Relaxed structures: R-3m Sb(01-15) on Pnma Ir2Si(001)

4 cells of Sb(01-15) on 6 of Ir2Si(001), with [3-411] along [1-20]; the film is strained by +3.7% and −4.2% in the plane and −0.3% along its normal. The learned potential PET-MAD placed the film on the substrate, for up to three pairs of terminations. DFT then relaxed up to 6 Å on each side of the interface, with the rest of the substrate held and the rest of the film rigid, and the same atoms of each slab alone.

The interface (Ir96Sb48Si48), relaxed in r2SCAN+rVV10:
192
Lattice="7.9528 5.2647 0 -7.9528 10.5294 0 0 0 40.32" pbc="T T F"
Ir 0.998 1.65 7.177
Ir -2.979 6.914 7.177
Ir 0.998 6.914 7.177
Ir 4.974 6.914 7.177
Ir -2.979 12.179 7.177
Ir 0.998 12.179 7.177
Si -2.98 4.06 7.329
Si 0.996 4.06 7.329
Si 4.972 4.06 7.329
Si -6.957 9.325 7.329
Si -2.98 9.325 7.329
Si 0.996 9.325 7.329
Ir -0.99 5.34 7.939
Ir 2.986 5.34 7.939
Ir 6.963 5.34 7.939
Ir -4.966 10.604 7.939
Ir -0.99 10.604 7.939
Ir 2.986 10.604 7.939
Ir -0.993 2.783 8.668
Ir 2.983 2.783 8.668
Ir -4.97 8.048 8.668
Ir -0.993 8.048 8.668
Ir 2.983 8.048 8.668
Ir -0.993 13.313 8.668
Si 0.993 1.564 9.515
Si -2.983 6.829 9.515
Si 0.993 6.829 9.515
Si 4.97 6.829 9.515
Si -2.983 12.094 9.515
Si 0.993 12.094 9.515
Ir -2.981 4.396 9.747
Ir 0.995 4.396 9.747
Ir 4.972 4.396 9.747
Ir -6.957 9.66 9.747
Ir -2.981 9.66 9.747
Ir 0.995 9.66 9.747
Ir -0.994 6.11 10.788
Ir 2.983 6.11 10.788
Ir 6.959 6.11 10.788
Ir -4.97 11.375 10.788
Ir -0.994 11.375 10.788
Ir 2.983 11.375 10.788
Si -0.993 3.698 11.02
Si 2.983 3.698 11.02
Si -4.97 8.963 11.02
Si -0.993 8.963 11.02
Si 2.983 8.963 11.02
Si -0.993 14.228 11.02
Ir 0.995 2.497 11.805
Ir -2.981 7.762 11.805
Ir 0.995 7.762 11.805
Ir 4.972 7.762 11.805
Ir -2.981 13.027 11.805
Ir 0.995 13.027 11.805
Ir -2.982 5.14 12.525
Ir 0.994 5.14 12.525
Ir 4.97 5.14 12.525
Ir -6.959 10.405 12.525
Ir -2.982 10.405 12.525
Ir 0.994 10.405 12.525
Si -0.994 6.348 13.286
Si 2.982 6.348 13.286
Si 6.959 6.348 13.286
Si -4.971 11.613 13.286
Si -0.994 11.613 13.286
Si 2.982 11.613 13.286
Ir -0.994 3.479 13.495
Ir 2.982 3.479 13.495
Ir -4.971 8.743 13.495
Ir -0.994 8.743 13.495
Ir 2.982 8.743 13.495
Ir -0.994 14.008 13.495
Ir 0.994 1.786 14.623
Ir -2.982 7.051 14.623
Ir 0.994 7.051 14.623
Ir 4.97 7.051 14.623
Ir -2.982 12.315 14.623
Ir 0.994 12.315 14.623
Si -2.982 4.181 14.831
Si 0.994 4.181 14.831
Si 4.971 4.181 14.831
Si -6.959 9.446 14.831
Si -2.982 9.446 14.831
Si 0.994 9.446 14.831
Ir -0.994 5.389 15.593
Ir 2.982 5.389 15.593
Ir 6.959 5.389 15.593
Ir -4.971 10.654 15.593
Ir -0.994 10.654 15.593
Ir 2.982 10.654 15.593
Ir -0.988 2.769 16.349
Ir 2.974 2.757 16.349
Ir -4.973 8.03 16.349
Ir -1.005 8.028 16.347
Ir 2.99 8.034 16.334
Ir -1.005 13.297 16.347
Si 0.996 1.553 17.111
Si -3.001 6.835 17.122
Si 4.976 6.824 17.105
Si 0.997 6.851 17.116
Si -2.973 12.085 17.127
Si 0.976 12.081 17.104
Ir -2.977 4.421 17.327
Ir 0.989 4.437 17.32
Ir 4.957 4.408 17.318
Ir -6.951 9.682 17.317
Ir -2.988 9.681 17.329
Ir 0.99 9.671 17.313
Ir -0.997 6.138 18.405
Ir 2.984 6.139 18.391
Ir 6.955 6.085 18.376
Ir -0.968 11.339 18.419
Ir -4.957 11.367 18.422
Ir 2.951 11.376 18.389
Si 2.978 3.731 18.645
Si 2.986 8.98 18.641
Si -0.99 3.74 18.698
Si -4.986 8.983 18.718
Si -1.007 8.975 18.691
Si -1.003 14.238 18.69
Ir 0.978 2.529 19.432
Ir 0.959 13.062 19.423
Ir -3.011 7.783 19.474
Ir 0.984 7.837 19.475
Ir 5.004 7.77 19.454
Ir -2.958 13.027 19.459
Ir -2.882 5.2 20.213
Ir 5.003 5.188 20.233
Ir 0.998 5.259 20.231
Ir -3.159 10.439 20.335
Ir -6.971 10.486 20.251
Ir 0.967 10.544 20.388
Si 6.949 6.454 20.715
Si 3.119 11.655 20.729
Si -0.957 6.513 20.783
Si 3.037 6.47 20.762
Si -1.211 11.66 20.759
Si -5.029 11.78 20.804
Ir 2.967 3.515 21.072
Ir 3.047 8.784 21.084
Ir -1.061 8.809 21.216
Ir -0.932 3.44 21.265
Ir -5.105 8.625 21.256
Ir -0.957 13.945 21.265
Sb 0.949 12.378 22.488
Sb 4.897 3.896 22.748
Sb -2.94 4.437 22.726
Sb 1.102 4.367 22.7
Sb 1.081 8.914 22.763
Sb -3.161 9.294 22.845
Sb -7.033 10.026 22.802
Sb -1.178 1.895 23.471
Sb -1.193 7.075 23.577
Sb 3.927 6.542 23.664
Sb 2.211 1.852 24.993
Sb -1.664 11.269 24.996
Sb 2.423 10.213 25.067
Sb -0.101 3.547 25.622
Sb -3.193 13.57 25.737
Sb 0.834 12.385 25.924
Sb 3.521 6.139 26.546
Sb -0.651 7.312 26.62
Sb -4.487 8.566 26.716
Sb -0.594 15.204 26.808
Sb 1.895 8.438 27.256
Sb -1.95 9.75 27.448
Sb 6.073 7.133 27.47
Sb -5.919 10.913 27.469
Sb 0.65 3.5 28.814
Sb -3.326 4.816 28.814
Sb 0.65 11.397 28.814
Sb -3.326 12.713 28.814
Sb 3.194 4.593 29.594
Sb -0.782 5.91 29.594
Sb -4.758 7.226 29.594
Sb -0.782 13.807 29.594
Sb 5.783 6.338 30.608
Sb 1.806 7.655 30.608
Sb -2.17 8.971 30.608
Sb -6.147 10.287 30.608
Sb 0.365 2.15 31.358
Sb 4.342 8.731 31.358
Sb 0.365 10.047 31.358
Sb -3.611 11.363 31.358
Sb 2.994 3.997 32.482
Sb -0.982 5.313 32.482
Sb -4.958 6.629 32.482
Sb -0.982 13.21 32.482
Sb 5.553 5.079 33.182
Sb 1.576 6.395 33.182
Sb -2.4 7.711 33.182
Sb -6.376 9.027 33.182

The strained slab of R-3m Sb(01-15) alone (Sb48), relaxed in r2SCAN+rVV10:
48
Lattice="7.9528 5.2647 0 -7.9528 10.5294 0 0 0 24" pbc="T T F"
Sb 5.063 4.383 6.936
Sb 1.086 5.699 6.935
Sb -2.89 7.014 6.935
Sb 1.087 13.596 6.935
Sb 7.621 5.452 7.643
Sb 3.643 6.768 7.643
Sb -0.333 8.085 7.642
Sb -4.308 9.401 7.643
Sb 2.284 2.075 8.713
Sb -1.693 3.391 8.713
Sb 2.283 9.972 8.713
Sb -1.693 11.288 8.713
Sb 0.829 4.437 9.514
Sb -3.148 5.753 9.514
Sb 0.829 12.334 9.514
Sb -3.148 13.65 9.514
Sb 3.417 6.156 10.491
Sb -0.559 7.472 10.49
Sb -4.536 8.789 10.491
Sb -0.559 15.369 10.491
Sb 5.968 7.263 11.212
Sb 1.992 8.579 11.211
Sb -1.984 9.895 11.212
Sb -5.961 11.212 11.212
Sb 0.72 3.496 12.706
Sb -3.257 4.812 12.706
Sb 0.72 11.393 12.706
Sb -3.257 12.709 12.706
Sb 3.263 4.59 13.487
Sb -0.713 5.906 13.487
Sb -4.689 7.222 13.487
Sb -0.713 13.803 13.487
Sb 5.852 6.335 14.501
Sb 1.875 7.651 14.501
Sb -2.101 8.967 14.501
Sb -6.078 10.283 14.501
Sb 0.435 2.146 15.25
Sb 4.411 8.727 15.25
Sb 0.435 10.043 15.25
Sb -3.542 11.36 15.25
Sb 3.064 3.993 16.374
Sb -0.913 5.31 16.374
Sb -4.889 6.626 16.374
Sb -0.913 13.207 16.374
Sb 5.622 5.075 17.074
Sb 1.646 6.391 17.074
Sb -2.331 7.707 17.074
Sb -6.307 9.024 17.074
